Relaxed structures from a DFT study of Cl at the asymmetric 82° grain boundary (-1 3 -2)/(-1 0 1) in C54 TiSi2

They can include metastable forms and reference structures, such as a clean host or a free molecule. Learned potentials proposed many of the starting structures, and made any amorphous part.

A form of the boundary (Cl8Si120Ti60), relaxed in r2SCAN:
188
Lattice="8.2465 0 -0.0018 0.0123 9.7648 0.0064 6.2156 2.634 34.8305" pbc="T T T"
Si 2.746 6.403 0.548
Si 5.524 6.376 0.49
Ti 8.258 6.396 0.522
Si 0.687 8.849 0.542
Si 3.464 8.819 0.487
Ti 6.195 8.829 0.522
Si 3.464 2.072 1.519
Ti 6.2 2.093 1.55
Si 1.407 4.514 1.532
Si 0.686 2.098 1.584
Ti 4.134 4.525 1.562
Si 6.867 4.549 1.582
Ti 2.083 0.225 2.607
Si 4.81 0.247 2.617
Si 7.586 0.214 2.566
Si 1.41 7.549 2.574
Ti 4.144 7.565 2.592
Si 6.871 7.572 2.631
Si 7.604 3.239 3.587
Si 4.825 3.266 3.648
Si 2.758 5.707 3.645
Si 5.525 5.685 3.594
Ti 8.275 5.689 3.621
Ti 2.086 3.248 3.651
Si 3.494 1.344 4.617
Si 5.525 8.718 4.649
Ti 6.224 1.393 4.684
Si 8.925 1.403 4.681
Ti 8.279 8.72 4.676
Si 2.743 8.746 4.754
Si 3.44 4.432 5.706
Ti 6.222 4.431 5.671
Si 1.417 6.808 5.651
Si 6.86 6.895 5.736
Si 8.913 4.391 5.751
Ti 4.154 6.876 5.77
Si 4.809 2.56 6.544
Si 7.665 2.425 6.701
Ti 2.105 2.559 6.74
Si 1.461 9.841 6.69
Ti 4.151 9.918 6.82
Si 6.895 9.853 6.751
Si 7.711 5.532 7.555
Ti 2.066 5.535 7.749
Si 4.688 5.476 7.746
Ti 8.288 7.979 7.72
Si 5.559 7.933 7.811
Si 2.759 8.001 7.823
Si 6.266 3.722 8.341
Si 4.705 1.789 8.841
Cl 1.857 3.493 9.01
Cl 1.974 10.361 9.922
Ti 4.096 4.345 9.964
Si 2.865 6.78 9.964
Si 5.215 6.753 9.975
Cl 7.994 8.342 9.983
Ti 4.059 9.157 10.006
Si 6.397 1.73 10.6
Cl 8.16 5.345 11.142
Si 5.42 7.897 12.15
Si 2.814 3.094 12.225
Si 5.404 3.078 12.215
Ti 8.27 3.097 12.208
Si 4.801 5.406 12.194
Ti 10.302 5.482 12.224
Si 2.737 7.92 12.181
Si 4.876 10.309 12.167
Ti 10.361 10.359 12.223
Ti 8.25 7.847 12.286
Si 7.736 10.377 12.375
Ti 4.146 1.87 14.242
Ti 4.15 6.746 14.206
Ti 6.225 9.188 14.224
Si 6.911 1.88 14.294
Si 9.593 1.866 14.3
Si 3.38 4.307 14.29
Ti 6.181 4.31 14.286
Si 8.929 4.296 14.298
Si 6.962 6.738 14.336
Si 9.576 6.7 14.309
Si 3.425 9.188 14.309
Si 9.009 9.157 14.33
Si 4.862 7.997 16.349
Si 4.849 3.12 16.361
Si 7.534 3.138 16.384
Ti 10.307 3.147 16.38
Si 5.488 5.563 16.367
Ti 8.272 5.567 16.401
Si 11.046 5.579 16.387
Si 7.546 8.015 16.365
Ti 10.328 8.02 16.376
Si 5.497 10.435 16.354
Ti 8.276 10.464 16.391
Si 11.051 10.466 16.381
Si 3.415 1.955 18.447
Ti 6.191 1.957 18.437
Si 3.42 6.842 18.442
Ti 6.194 6.854 18.427
Ti 4.16 9.275 18.449
Si 6.933 9.284 18.444
Si 8.97 1.987 18.474
Ti 4.139 4.401 18.452
Si 6.921 4.406 18.464
Si 9.605 4.424 18.479
Si 8.979 6.858 18.461
Si 9.617 9.302 18.467
Si 11.042 3.233 20.519
Si 5.457 3.265 20.498
Si 4.891 5.721 20.519
Si 7.505 5.684 20.493
Si 5.538 8.125 20.53
Ti 8.286 8.112 20.542
Si 11.087 8.114 20.539
Si 7.556 10.542 20.535
Si 4.874 10.556 20.528
Ti 8.242 3.234 20.604
Ti 10.317 5.676 20.622
Ti 10.321 10.551 20.587
Si 6.731 2.044 22.453
Ti 6.217 4.575 22.542
Ti 4.106 2.062 22.606
Si 11.73 4.501 22.647
Ti 4.165 6.939 22.604
Si 9.666 7.016 22.634
Ti 6.197 9.325 22.621
Si 9.063 9.344 22.613
Si 11.652 9.328 22.603
Si 9.59 2.113 22.661
Si 9.047 4.525 22.679
Cl 6.307 7.077 23.686
Si 8.07 10.692 24.228
Ti 10.408 3.264 24.822
Cl 6.473 4.08 24.845
Cl 12.493 2.061 24.907
Si 11.602 5.642 24.864
Si 9.251 5.668 24.853
Ti 10.371 8.077 24.864
Cl 12.61 8.929 25.818
Si 9.762 10.632 25.987
Si 8.201 8.699 26.487
Si 11.708 4.421 27.005
Si 8.908 4.488 27.017
Ti 6.178 4.443 27.109
Si 9.779 6.946 27.083
Ti 12.401 6.886 27.08
Si 6.756 6.89 27.273
Ti 10.316 2.504 28.008
Si 7.572 2.568 28.077
Si 13.006 2.58 28.138
Ti 12.362 9.863 28.088
Si 6.801 9.997 28.127
Si 9.657 9.862 28.285
Si 7.607 5.527 29.093
Ti 10.312 5.545 29.058
Si 5.554 8.03 29.077
Si 11.026 7.99 29.122
Si 13.05 5.613 29.177
Ti 8.245 7.99 29.157
Si 11.724 3.675 30.074
Si 5.542 11.018 30.147
Ti 8.243 11.028 30.144
Ti 6.188 3.702 30.153
Si 8.942 3.703 30.179
Si 10.973 11.078 30.211
Ti 6.191 6.732 31.207
Si 8.941 6.736 31.234
Si 11.709 6.714 31.183
Si 6.862 9.183 31.242
Si 9.642 9.156 31.18
Ti 12.381 9.173 31.177
Si 7.596 4.85 32.197
Ti 10.323 4.857 32.236
Si 9.656 12.174 32.211
Ti 12.384 12.197 32.221
Si 6.869 2.443 32.256
Si 13.057 4.873 32.254
Si 7.6 7.873 33.247
Si 13.781 10.323 33.245
Ti 10.333 7.896 33.267
Si 13.06 7.907 33.297
Ti 8.267 10.328 33.279
Si 11.003 10.35 33.31
Ti 8.272 3.592 34.306
Si 11.003 3.602 34.341
Si 13.78 3.572 34.286
Ti 6.209 6.025 34.307
Si 8.943 6.046 34.338
Si 11.721 6.018 34.28

A form of the boundary (Cl8Si124Ti62), relaxed in r2SCAN:
194
Lattice="8.2465 0 -0.0028 0.0123 9.7648 0.009 0.5972 0.1846 35.7228" pbc="T T T"
Si 2.741 6.398 0.542
Si 5.527 6.369 0.484
Ti 8.26 6.389 0.513
Si 0.688 8.84 0.537
Si 3.464 8.813 0.487
Ti 6.195 8.831 0.514
Si 3.462 2.074 1.526
Si 1.395 4.517 1.544
Si 0.684 2.106 1.59
Ti 6.194 2.099 1.561
Ti 4.131 4.527 1.567
Si 6.868 4.555 1.594
Si 7.589 0.217 2.545
Si 1.416 7.526 2.546
Ti 2.077 0.224 2.607
Si 4.812 0.243 2.613
Ti 4.147 7.546 2.603
Si 6.874 7.565 2.609
Ti 2.091 3.249 3.641
Si 7.619 3.249 3.597
Si 5.541 5.662 3.583
Si 4.801 3.262 3.661
Si 2.751 5.697 3.657
Ti 8.263 5.713 3.674
Si 3.475 1.332 4.633
Ti 8.303 8.71 4.609
Si 0.728 1.382 4.717
Ti 6.225 1.4 4.655
Si 2.79 8.695 4.691
Si 5.521 8.71 4.669
Ti 6.209 4.41 5.702
Si 1.397 6.881 5.716
Ti 4.151 6.852 5.701
Si 6.839 6.938 5.73
Si 0.687 4.442 5.811
Si 3.423 4.467 5.775
Si 4.708 2.564 6.533
Si 7.609 2.437 6.603
Si 1.553 9.717 6.638
Si 6.832 9.715 6.636
Ti 4.209 0.093 6.804
Ti 2.083 2.504 6.856
Si 7.582 5.567 7.542
Ti 2.009 5.666 7.803
Ti 8.286 8.025 7.849
Cl 3.965 7.508 7.98
Si 6.125 3.812 8.322
Si 0.359 1.126 8.447
Si 5.815 1.17 8.702
Si 3.598 3.932 8.759
Si 3.397 1.449 8.946
Si 1.11 3.654 9.011
Cl 6.674 7.836 9.642
Cl 1.36 7.005 9.774
Ti 7.675 5.374 10.233
Ti 7.446 0.366 10.586
Ti 5.276 2.907 10.568
Si 1.947 0.439 10.696
Si 2.557 2.88 10.83
Si 7.976 2.85 10.798
Si 4.8 0.393 10.932
Cl 3.677 6.707 11.697
Si 0.718 4.287 12.521
Si 6.079 4.325 12.495
Si 6.99 6.601 12.611
Ti 1.398 6.688 12.586
Si 0.574 9.075 12.612
Si 6.66 1.722 12.67
Ti 1.225 1.807 12.725
Ti 3.442 4.363 12.666
Ti 3.341 9.024 12.653
Si 6.183 9 12.68
Si 4.031 1.817 12.761
Si 2.634 0.623 14.739
Ti 5.449 0.642 14.749
Si 8.225 0.613 14.743
Si 2.058 3.096 14.737
Ti 7.505 3.095 14.681
Si 2.704 5.526 14.744
Ti 5.502 5.512 14.709
Si 8.266 5.524 14.676
Si 2.046 7.931 14.716
Ti 7.475 7.935 14.745
Si 4.752 3.096 14.763
Si 4.695 7.982 14.787
Si 0.603 1.918 16.823
Ti 3.388 1.922 16.813
Si 6.178 1.903 16.828
Si 6.82 4.334 16.807
Ti 1.348 4.365 16.814
Si 4.117 4.365 16.823
Si 0.587 6.79 16.815
Ti 3.368 6.796 16.837
Si 6.166 6.778 16.823
Ti 1.328 9.227 16.809
Si 4.111 9.231 16.815
Si 6.787 9.229 16.839
Si 2.057 0.754 18.884
Si 4.733 0.751 18.908
Ti 7.516 0.755 18.914
Si 2.678 3.204 18.9
Ti 5.475 3.187 18.886
Si 8.257 3.192 18.908
Si 2.024 5.648 18.916
Si 4.727 5.617 18.9
Ti 7.496 5.617 18.909
Si 2.665 8.079 18.895
Ti 5.455 8.06 18.909
Si 8.241 8.064 18.9
Si 4.148 2 20.936
Ti 1.369 2.047 20.978
Si 6.798 2.052 21.007
Si 0.578 4.458 21.047
Ti 3.342 4.47 21.014
Si 6.14 4.456 20.979
Ti 1.339 6.887 21.041
Si 4.092 6.886 20.96
Si 6.786 6.887 20.986
Ti 3.395 9.34 20.974
Si 0.618 9.369 20.98
Si 6.21 9.359 20.983
Si 2.661 0.982 23.043
Si 4.813 8.165 22.962
Ti 7.619 8.175 22.998
Si 8.27 0.907 23.111
Ti 5.503 0.959 23.07
Ti 7.446 3.295 23.137
Si 1.854 3.381 23.112
Ti 5.402 5.619 23.057
Si 2.184 8.261 23.053
Si 2.765 5.657 23.228
Si 8.126 5.695 23.202
Cl 5.167 3.276 24.026
Si 4.044 9.589 24.791
Si 0.868 7.132 24.925
Si 6.287 7.102 24.893
Si 6.897 9.543 25.026
Ti 1.397 9.616 25.136
Ti 3.568 7.075 25.155
Ti 1.169 4.608 25.49
Cl 7.483 2.977 25.949
Cl 2.17 2.146 26.08
Si 7.734 6.328 26.712
Si 5.447 8.534 26.777
Si 5.246 6.05 26.964
Si 3.029 8.812 27.021
Si 8.485 8.856 27.276
Si 2.719 6.171 27.4
Cl 4.879 2.474 27.743
Ti 0.558 1.957 27.874
Ti 6.835 4.316 27.92
Si 1.262 4.415 28.181
Ti 6.761 7.478 28.867
Ti 4.635 9.889 28.919
Si 2.012 0.267 29.087
Si 7.291 0.265 29.085
Si 1.235 7.546 29.12
Si 4.136 7.418 29.19
Si 5.421 5.515 29.948
Si 8.157 5.541 29.912
Si 2.005 3.044 29.993
Ti 4.693 3.13 30.022
Si 7.447 3.102 30.007
Ti 2.635 5.572 30.021
Si 6.054 1.288 31.032
Si 8.116 8.601 31.006
Ti 0.541 1.272 31.114
Si 3.323 1.272 31.054
Ti 2.619 8.582 31.068
Si 5.369 8.65 31.089
Ti 0.581 4.269 32.049
Si 3.302 4.321 32.14
Si 6.093 4.285 32.066
Si 1.225 6.733 32.126
Si 4.043 6.721 32.062
Ti 6.753 6.733 32.081
Si 1.97 2.418 33.113
Ti 4.697 2.436 33.12
Si 4.032 9.739 33.11
Ti 6.766 9.759 33.116
Si 7.428 2.456 33.177
Si 1.255 9.766 33.177
Si 1.976 5.427 34.129
Si 8.16 7.876 34.133
Ti 4.713 5.455 34.156
Si 7.448 5.465 34.179
Ti 2.649 7.883 34.162
Si 5.382 7.908 34.196
Si 8.156 1.142 35.186
Ti 2.649 1.152 35.209
Si 5.38 1.169 35.235
Si 3.317 3.613 35.239
Si 6.102 3.585 35.181
Ti 8.831 3.594 35.207

A form of the boundary (Cl8Si120Ti60), relaxed in r2SCAN:
188
Lattice="8.2465 0 0.0053 0.0123 9.7648 -0.0064 5.975 2.3814 34.853" pbc="T T T"
Si 2.749 6.404 0.545
Si 5.524 6.375 0.48
Ti 8.261 6.394 0.522
Si 0.687 8.849 0.536
Si 3.464 8.817 0.479
Ti 6.195 8.829 0.52
Si 3.459 2.076 1.53
Si 1.405 4.511 1.53
Si 0.677 2.105 1.591
Ti 6.195 2.1 1.564
Ti 4.142 4.52 1.561
Si 6.865 4.553 1.583
Si 1.424 7.543 2.544
Ti 2.077 0.233 2.602
Si 4.811 0.247 2.608
Si 7.584 0.215 2.571
Ti 4.157 7.563 2.574
Si 6.879 7.567 2.612
Si 7.581 3.243 3.593
Si 2.785 5.685 3.598
Si 5.528 5.663 3.582
Ti 8.275 5.692 3.627
Ti 2.074 3.252 3.661
Si 4.818 3.264 3.674
Si 3.474 1.347 4.624
Si 5.517 8.731 4.639
Ti 6.226 1.382 4.729
Si 8.896 1.443 4.716
Si 2.766 8.736 4.701
Ti 8.314 8.712 4.674
Si 1.53 6.715 5.476
Si 6.804 6.858 5.568
Ti 6.177 4.436 5.741
Si 3.393 4.453 5.735
Si 8.827 4.443 5.827
Ti 4.143 6.886 5.765
Si 4.736 2.552 6.564
Si 1.609 9.894 6.591
Si 7.655 2.389 6.76
Ti 2.059 2.607 6.762
Ti 4.172 9.866 6.806
Si 6.837 9.805 6.855
Si 8.509 7.945 7.18
Si 7.486 5.742 7.703
Ti 1.929 5.613 7.789
Si 4.547 5.534 7.866
Si 2.85 7.988 7.926
Si 5.418 7.879 7.974
Si 6.105 3.782 8.392
Si 4.609 1.761 8.845
Cl 1.654 3.482 9.014
Cl 1.845 10.17 9.905
Ti 3.892 4.145 9.975
Ti 6.074 6.413 9.96
Si 3.319 6.627 10.032
Cl 7.858 8.1 10.005
Ti 4.046 9.122 10.021
Si 6.253 1.549 10.639
Cl 8.077 5.186 11.145
Si 4.767 5.332 12.108
Si 5.398 7.726 12.149
Ti 8.163 2.907 12.221
Si 5.283 2.956 12.229
Ti 10.257 5.357 12.227
Si 2.682 7.78 12.193
Si 4.77 10.142 12.228
Ti 10.26 10.215 12.22
Si 2.714 2.946 12.252
Ti 8.156 7.688 12.297
Si 7.63 10.207 12.4
Ti 4.041 6.597 14.227
Ti 4.036 1.726 14.266
Si 6.801 1.733 14.3
Si 9.48 1.714 14.309
Si 8.825 4.147 14.293
Si 3.297 4.167 14.303
Ti 6.083 4.161 14.298
Si 9.497 6.544 14.316
Si 6.837 6.598 14.309
Si 3.325 9.036 14.321
Ti 6.119 9.048 14.264
Si 8.903 9.003 14.352
Si 4.748 2.975 16.378
Si 7.43 2.99 16.398
Ti 10.204 2.997 16.389
Si 5.389 5.422 16.377
Ti 8.172 5.419 16.404
Si 10.945 5.427 16.405
Si 4.751 7.851 16.364
Si 7.435 7.86 16.375
Ti 10.218 7.866 16.39
Si 5.389 10.292 16.375
Ti 8.166 10.312 16.408
Si 10.938 10.316 16.402
Ti 6.09 1.812 18.448
Si 3.319 1.807 18.454
Si 8.867 1.832 18.481
Ti 4.038 4.257 18.466
Si 6.822 4.263 18.481
Si 9.505 4.272 18.492
Si 3.311 6.696 18.451
Ti 6.085 6.704 18.452
Si 8.867 6.701 18.479
Ti 4.053 9.127 18.467
Si 6.827 9.134 18.458
Si 9.509 9.149 18.478
Si 5.354 3.12 20.504
Si 10.931 3.087 20.535
Si 7.42 5.526 20.547
Si 4.76 5.579 20.54
Si 4.776 10.41 20.547
Ti 8.137 3.075 20.592
Ti 10.215 5.526 20.629
Si 5.431 7.976 20.563
Ti 8.173 7.963 20.558
Si 10.959 7.957 20.554
Si 7.455 10.39 20.556
Ti 10.22 10.398 20.59
Si 6.626 1.917 22.456
Ti 3.996 1.908 22.636
Si 9.487 1.981 22.628
Ti 6.1 4.435 22.559
Ti 3.999 6.766 22.629
Ti 6.094 9.216 22.635
Si 8.973 9.167 22.627
Si 11.542 9.177 22.604
Si 11.575 4.343 22.663
Si 8.858 4.397 22.707
Si 9.49 6.791 22.748
Cl 6.179 6.938 23.711
Si 8.003 10.574 24.217
Ti 10.21 3.002 24.835
Si 10.937 5.496 24.824
Cl 6.398 4.023 24.851
Ti 8.183 5.711 24.896
Ti 10.364 7.979 24.881
Cl 12.411 1.953 24.951
Cl 12.602 8.642 25.842
Si 9.648 10.363 26.011
Si 8.152 8.342 26.464
Si 11.406 4.136 26.93
Si 8.839 4.244 26.882
Si 9.709 6.59 26.99
Ti 12.327 6.51 27.067
Si 6.77 6.382 27.153
Si 5.747 4.178 27.676
Si 7.42 2.319 28.001
Ti 10.084 2.257 28.05
Ti 12.198 9.516 28.094
Si 6.601 9.734 28.096
Si 12.647 2.23 28.265
Si 9.52 9.571 28.292
Si 5.429 7.68 29.029
Ti 10.114 5.238 29.091
Ti 8.079 7.687 29.115
Si 10.863 7.671 29.121
Si 7.452 5.265 29.288
Si 12.726 5.409 29.38
Si 5.36 10.68 30.14
Ti 8.031 10.741 30.127
Ti 5.942 3.412 30.182
Si 8.74 3.393 30.217
Si 11.49 3.388 30.155
Si 10.783 10.776 30.232
Ti 5.981 6.432 31.229
Si 9.439 8.859 31.182
Ti 12.182 8.871 31.195
Si 11.471 6.438 31.258
Si 8.728 6.461 31.274
Si 6.675 8.88 31.263
Si 7.377 4.557 32.244
Si 9.446 11.876 32.248
Ti 10.099 4.561 32.283
Si 12.833 4.581 32.312
Si 6.672 11.908 32.285
Ti 12.18 11.891 32.254
Si 7.391 7.571 33.273
Ti 10.114 7.603 33.295
Si 12.851 7.613 33.326
Ti 8.061 10.024 33.292
Si 10.797 10.047 33.326
Si 13.579 10.019 33.265
Ti 8.061 3.295 34.336
Si 13.57 3.274 34.32
Ti 5.995 5.73 34.334
Si 11.507 5.72 34.311
Si 10.793 3.307 34.377
Si 8.733 5.749 34.376

A form of the boundary (Cl8Si120Ti60), relaxed in r2SCAN:
188
Lattice="8.2465 0 0.0043 0.0123 9.7648 0.0041 6.1969 2.6459 34.8302" pbc="T T T"
Si 5.524 6.376 0.499
Ti 8.258 6.396 0.536
Si 3.464 8.819 0.496
Ti 6.195 8.829 0.531
Si 2.746 6.404 0.557
Si 0.687 8.85 0.551
Si 3.464 2.072 1.527
Si 1.407 4.514 1.54
Si 0.686 2.098 1.592
Ti 6.2 2.094 1.558
Ti 4.134 4.525 1.57
Si 6.867 4.549 1.59
Ti 2.084 0.225 2.615
Si 4.811 0.247 2.626
Si 7.586 0.214 2.575
Si 1.41 7.549 2.582
Ti 4.144 7.565 2.601
Si 6.872 7.572 2.64
Si 7.605 3.239 3.595
Si 5.526 5.685 3.602
Ti 8.276 5.69 3.635
Ti 2.087 3.249 3.66
Si 4.825 3.266 3.657
Si 2.759 5.707 3.653
Si 3.494 1.344 4.625
Ti 6.225 1.393 4.692
Si 8.926 1.404 4.696
Si 5.526 8.719 4.657
Ti 8.28 8.72 4.69
Si 2.743 8.747 4.763
Si 3.441 4.432 5.714
Ti 6.223 4.432 5.68
Si 1.418 6.809 5.659
Si 6.861 6.895 5.744
Si 8.914 4.392 5.766
Ti 4.155 6.877 5.778
Si 4.81 2.561 6.552
Si 7.667 2.425 6.709
Ti 2.106 2.559 6.749
Si 1.462 9.842 6.698
Ti 4.152 9.919 6.829
Si 6.896 9.853 6.759
Si 7.712 5.532 7.564
Ti 8.29 7.979 7.734
Ti 2.066 5.536 7.757
Si 4.689 5.475 7.754
Si 5.56 7.933 7.818
Si 2.76 8 7.83
Si 6.267 3.721 8.349
Si 4.704 1.791 8.849
Cl 1.858 3.494 9.019
Cl 1.976 10.36 9.928
Ti 4.096 4.344 9.972
Si 2.867 6.779 9.971
Si 5.217 6.753 9.982
Cl 7.995 8.343 9.998
Ti 4.061 9.157 10.014
Si 6.403 1.736 10.604
Cl 8.164 5.345 11.155
Si 2.817 3.095 12.232
Si 5.408 3.08 12.221
Ti 8.274 3.098 12.219
Si 4.805 5.408 12.201
Ti 10.306 5.484 12.238
Si 2.742 7.922 12.188
Si 5.422 7.899 12.155
Si 4.88 10.313 12.172
Ti 10.365 10.361 12.235
Ti 8.254 7.849 12.3
Si 7.74 10.38 12.389
Ti 4.15 1.873 14.248
Ti 4.153 6.747 14.212
Ti 6.229 9.19 14.229
Si 6.914 1.882 14.3
Si 9.597 1.867 14.312
Si 3.383 4.309 14.296
Ti 6.184 4.312 14.293
Si 8.932 4.297 14.311
Si 6.966 6.74 14.343
Si 9.579 6.702 14.322
Si 3.429 9.19 14.315
Si 9.014 9.159 14.343
Si 4.853 3.122 16.368
Si 7.537 3.14 16.397
Ti 10.311 3.148 16.392
Si 5.491 5.565 16.374
Ti 8.276 5.569 16.414
Si 11.05 5.581 16.399
Si 4.866 7.999 16.355
Si 7.55 8.017 16.377
Ti 10.332 8.022 16.389
Si 5.501 10.437 16.36
Ti 8.28 10.466 16.404
Si 11.055 10.468 16.393
Si 3.4 1.943 18.445
Ti 6.176 1.945 18.435
Si 3.406 6.83 18.44
Ti 6.18 6.841 18.425
Ti 4.145 9.262 18.446
Si 6.919 9.271 18.442
Si 8.955 1.974 18.479
Ti 4.124 4.389 18.45
Si 6.906 4.394 18.461
Si 9.59 4.411 18.483
Si 8.965 6.846 18.465
Si 9.603 9.289 18.471
Si 11.026 3.22 20.524
Si 5.442 3.252 20.496
Si 4.876 5.709 20.517
Si 7.49 5.671 20.495
Si 5.524 8.113 20.528
Ti 8.272 8.099 20.546
Si 11.072 8.102 20.543
Si 4.859 10.543 20.526
Si 7.541 10.529 20.538
Ti 8.227 3.221 20.609
Ti 10.302 5.663 20.626
Ti 10.306 10.538 20.591
Si 6.716 2.031 22.45
Ti 6.202 4.562 22.538
Ti 4.091 2.05 22.604
Ti 4.15 6.926 22.601
Si 9.65 7.003 22.638
Ti 6.182 9.312 22.62
Si 9.047 9.331 22.618
Si 11.639 9.315 22.607
Si 9.575 2.098 22.667
Si 9.034 4.512 22.684
Si 11.714 4.489 22.651
Cl 6.292 7.066 23.684
Si 8.053 10.674 24.234
Ti 10.395 3.254 24.825
Cl 6.46 4.068 24.841
Cl 12.48 2.051 24.911
Si 11.589 5.631 24.867
Si 9.239 5.658 24.857
Ti 10.359 8.067 24.867
Cl 12.598 8.917 25.82
Si 9.752 10.62 25.989
Si 8.189 8.69 26.489
Si 11.695 4.41 27.009
Si 8.895 4.478 27.021
Ti 6.166 4.432 27.105
Si 9.766 6.935 27.085
Ti 12.39 6.875 27.082
Si 6.744 6.879 27.275
Ti 10.303 2.492 28.01
Si 7.56 2.557 28.079
Si 12.994 2.569 28.14
Ti 12.35 9.852 28.089
Si 6.789 9.986 28.13
Si 9.646 9.85 28.287
Si 7.595 5.515 29.095
Ti 10.3 5.534 29.06
Si 5.542 8.019 29.073
Si 11.015 7.979 29.124
Si 13.038 5.602 29.18
Ti 8.233 7.979 29.159
Ti 6.176 3.691 30.148
Si 11.712 3.664 30.076
Si 5.53 11.007 30.143
Ti 8.231 11.017 30.146
Si 8.93 3.692 30.181
Si 10.961 11.067 30.214
Ti 6.18 6.721 31.203
Si 8.93 6.725 31.236
Si 11.697 6.703 31.185
Si 9.63 9.145 31.182
Si 6.851 9.172 31.244
Ti 12.369 9.162 31.179
Si 7.584 4.839 32.199
Ti 10.312 4.846 32.238
Si 9.645 12.163 32.213
Ti 12.372 12.186 32.223
Si 13.046 4.862 32.257
Si 6.87 12.197 32.264
Si 7.589 7.862 33.248
Si 13.77 10.313 33.247
Ti 10.321 7.885 33.269
Si 13.049 7.897 33.299
Ti 8.255 10.317 33.281
Si 10.992 10.339 33.312
Ti 8.26 3.581 34.308
Si 10.992 3.591 34.343
Si 13.769 3.561 34.288
Ti 6.197 6.014 34.302
Si 8.932 6.035 34.34
Si 11.71 6.007 34.282

The guest in the perfect crystal (ClSi96Ti48), relaxed in r2SCAN:
145
Lattice="12.6842 0 0 5.9324 12.5747 0 -0.2075 6.6507 12.6045" pbc="T T T"
Si 8.383 1.768 0.096
Si 6.149 5.985 0.104
Si 16.535 10.182 0.093
Si 12.505 3.905 0.491
Si 10.222 8.136 0.482
Si 7.988 12.324 0.49
Ti 6.154 3.232 0.624
Ti 3.902 7.449 0.632
Ti 14.32 11.622 0.633
Ti 12.494 1.192 0.99
Si 3.952 4.702 1.039
Ti 10.214 5.406 1.011
Ti 7.997 9.61 1.036
Si 14.322 8.904 1.167
Si 12.079 13.086 1.154
Si 10.197 2.722 1.52
Si 7.988 6.885 1.545
Si 5.73 11.058 1.548
Si 3.913 2.074 1.673
Si 14.356 6.301 1.651
Si 12.078 10.467 1.675
Si 7.993 4.258 2.07
Si 16.149 12.618 2.071
Ti 12.076 7.748 2.202
Si 5.719 8.438 2.159
Ti 9.824 11.925 2.206
Ti 1.666 3.559 2.26
Ti 7.982 1.522 2.595
Si 12.096 5.147 2.579
Ti 5.77 5.747 2.581
Ti 16.162 9.918 2.608
Si 9.824 9.202 2.745
Si 7.577 13.416 2.727
Si 5.76 2.971 3.125
Si 3.498 7.237 3.136
Si 13.909 11.37 3.131
Si 11.831 2.046 3.172
Si 9.806 6.587 3.241
Si 7.573 10.761 3.247
Si 3.685 4.735 3.38
Si 13.912 8.774 3.644
Si 11.693 12.922 3.623
Ti 9.846 3.843 3.795
Ti 7.582 8.033 3.799
Ti 5.3 12.167 3.793
Ti 13.915 6.065 4.168
Ti 11.669 10.219 4.175
Ti 9.485 14.344 4.171
Si 12.809 3.701 4.342
Si 7.573 5.29 4.322
Si 5.312 9.509 4.343
Si 15.687 13.642 4.344
Si 11.639 7.541 4.689
Si 9.427 11.643 4.699
Si 7.572 2.694 4.831
Si 5.342 6.893 4.841
Si 15.74 11.062 4.841
Si 2.326 3.788 4.892
Si 7.193 13.154 5.134
Si 9.412 9.072 5.224
Ti 5.299 4.147 5.361
Si 11.459 5.133 5.412
Ti 3.064 8.354 5.363
Ti 13.507 12.521 5.371
Ti 7.163 10.521 5.749
Ti 9.375 6.368 5.765
Ti 17.518 14.67 5.761
Si 13.502 9.814 5.897
Si 11.326 13.937 5.881
Si 3.05 5.799 5.979
Si 9.37 3.595 6.303
Si 7.156 7.804 6.293
Si 4.905 11.965 6.304
Si 13.474 7.227 6.414
Si 11.26 11.364 6.408
Si 9.3 15.317 6.614
Si 7.155 5.179 6.797
Si 4.907 9.36 6.808
Si 15.333 13.546 6.84
Ti 0.794 4.452 6.887
Ti 11.247 8.66 6.943
Ti 9.007 12.799 6.924
Si 6.864 14.345 7.167
Ti 4.921 6.642 7.344
Ti 15.348 10.826 7.338
Ti 13.095 15.015 7.347
Si 8.999 10.101 7.47
Si 11.186 5.985 7.595
Si 2.66 8.101 7.869
Si 13.093 12.282 7.87
Si 10.906 16.56 7.892
Si 8.984 7.515 7.997
Si 6.765 11.683 7.953
Si 17.155 15.926 7.965
Si 2.65 5.454 8.384
Si 13.094 9.671 8.374
Si 10.854 13.835 8.38
Ti 8.99 4.776 8.53
Ti 6.748 8.957 8.515
Ti 4.542 13.18 8.545
Ti 13.095 6.978 8.911
Ti 10.848 11.123 8.909
Si 4.514 10.433 9.034
Ti 8.52 15.283 8.956
Si 6.751 6.24 9.054
Si 14.943 14.627 9.066
Si 10.836 8.407 9.443
Si 8.686 12.499 9.432
Si 6.33 16.941 9.391
Si 14.913 11.986 9.545
Si 4.502 7.813 9.556
Si 12.693 16.175 9.574
Si 8.585 9.962 9.949
Cl 6.35 14.207 9.936
Si 10.809 5.782 10.008
Ti 2.251 9.27 10.088
Ti 12.688 13.466 10.089
Ti 10.429 17.661 10.098
Ti 8.589 7.251 10.486
Ti 6.344 11.497 10.46
Ti 16.819 15.61 10.489
Si 2.247 6.552 10.619
Si 12.686 10.733 10.615
Si 10.425 14.929 10.608
Si 6.346 8.706 11.009
Si 3.994 12.835 11.045
Si 14.499 17.108 11.016
Si 12.683 8.124 11.123
Si 10.464 12.301 11.141
Si 8.195 16.56 11.14
Si 6.341 6.096 11.526
Si 4.121 10.245 11.488
Si 14.521 14.487 11.534
Ti 8.15 13.786 11.616
Ti 10.433 9.58 11.657
Ti 5.93 17.957 11.66
Ti 14.521 11.748 12.044
Ti 4.093 7.558 12.052
Ti 12.269 15.938 12.058
Si 10.422 6.87 12.208
Si 8.173 11.038 12.181
Si 5.842 15.356 12.417
Si 1.85 9.026 12.6
Si 12.278 13.217 12.583
Si 10.04 17.403 12.593
